Relaxed structures: Nb(110) on N-ended Ti3AlN(111) (antiperovskite structure)

The metal film is strained to fit the substrate, and the learned potential PET-MAD placed it. DFT then relaxed the substrate's upper half and the film's two nearest planes, with the rest of the film rigid.

The substrate's slab alone (12 Al, 12 N and 36 Ti atoms), relaxed in r2SCAN+rVV10:
60
Lattice="5.8049 0 0 -2.9025 15.0816 0 0 0 28.0455" pbc="T T F"
Al 2.9 1.672 5.5
Al -0.003 6.699 5.5
Al 2.9 11.726 5.5
Ti -0.003 1.67 5.724
Ti 1.448 4.186 5.719
Ti 4.349 4.186 5.721
Ti 2.899 6.698 5.724
Ti -1.454 9.213 5.719
Ti 1.447 9.213 5.721
Ti -0.003 11.725 5.724
Ti -1.455 14.24 5.721
Ti 1.448 14.24 5.719
N -0.001 3.35 6.836
N 2.901 8.377 6.836
N -0.001 13.405 6.836
Ti 2.902 0.004 8.025
Al 5.804 -0.001 7.974
Ti 1.455 2.509 8.024
Ti 4.348 2.51 8.024
Ti -0.001 5.032 8.025
Al 2.901 5.026 7.974
Ti -1.447 7.536 8.024
Ti 1.446 7.537 8.024
Al -0.001 10.053 7.974
Ti 2.902 10.059 8.025
Ti -1.456 12.564 8.024
Ti 1.455 12.564 8.024
N 2.902 1.676 9.207
N 0 6.703 9.207
N 2.902 11.73 9.207
Ti 1.448 0.836 10.386
Ti 4.357 0.836 10.386
Al -0.001 3.351 10.419
Ti 2.903 3.355 10.386
Ti 1.454 5.863 10.386
Ti 4.351 5.863 10.386
Ti 0 8.382 10.386
Al 2.902 8.378 10.419
Ti -1.448 10.89 10.386
Ti 1.448 10.89 10.386
Al -0.001 13.405 10.419
Ti 2.903 13.41 10.386
N 0 0 11.61
N 2.902 5.027 11.61
N 0 10.054 11.61
Al 2.902 1.676 12.72
Al 0 6.703 12.72
Al 2.902 11.73 12.72
Ti 0 1.643 12.838
Ti 1.48 4.206 12.839
Ti 4.325 4.206 12.839
Ti 2.902 6.671 12.838
Ti -1.423 9.233 12.839
Ti 1.422 9.233 12.839
Ti 0 11.698 12.838
Ti -1.48 14.261 12.839
Ti 1.48 14.261 12.839
N 0 3.351 13.657
N 2.902 8.379 13.657
N 0 13.406 13.657

The strained film alone (48 Nb atoms), relaxed in r2SCAN+rVV10:
48
Lattice="5.8049 0 0 -2.9025 15.0816 0 0 0 28.0455" pbc="T T F"
Nb 0.04 1.764 15.694
Nb 2.942 1.764 15.694
Nb 1.974 4.277 15.694
Nb 4.877 4.277 15.694
Nb 1.007 6.791 15.694
Nb 3.909 6.791 15.694
Nb 0.039 9.305 15.694
Nb 2.942 9.305 15.694
Nb -0.928 11.818 15.694
Nb 1.974 11.818 15.694
Nb -1.895 14.332 15.694
Nb 1.007 14.332 15.694
Nb 1.976 0.507 18.031
Nb 4.878 0.507 18.031
Nb 1.008 3.021 18.031
Nb 3.911 3.021 18.031
Nb 0.041 5.534 18.031
Nb 2.943 5.534 18.031
Nb -0.927 8.048 18.031
Nb 1.976 8.048 18.031
Nb -1.894 10.562 18.031
Nb 1.008 10.562 18.031
Nb 0.041 13.075 18.031
Nb 2.943 13.075 18.031
Nb 0.042 1.763 20.423
Nb 2.945 1.763 20.423
Nb 1.977 4.277 20.423
Nb 4.88 4.277 20.423
Nb 1.01 6.791 20.423
Nb 3.912 6.791 20.423
Nb 0.042 9.304 20.423
Nb 2.945 9.304 20.423
Nb -0.925 11.818 20.423
Nb 1.977 11.818 20.423
Nb -1.893 14.331 20.423
Nb 1.01 14.331 20.423
Nb 1.977 0.506 22.753
Nb 4.88 0.506 22.753
Nb 1.01 3.02 22.753
Nb 3.912 3.02 22.753
Nb 0.042 5.534 22.753
Nb 2.945 5.534 22.753
Nb -0.925 8.047 22.753
Nb 1.977 8.047 22.753
Nb -1.893 10.561 22.753
Nb 1.01 10.561 22.753
Nb 0.042 13.075 22.753
Nb 2.945 13.075 22.753
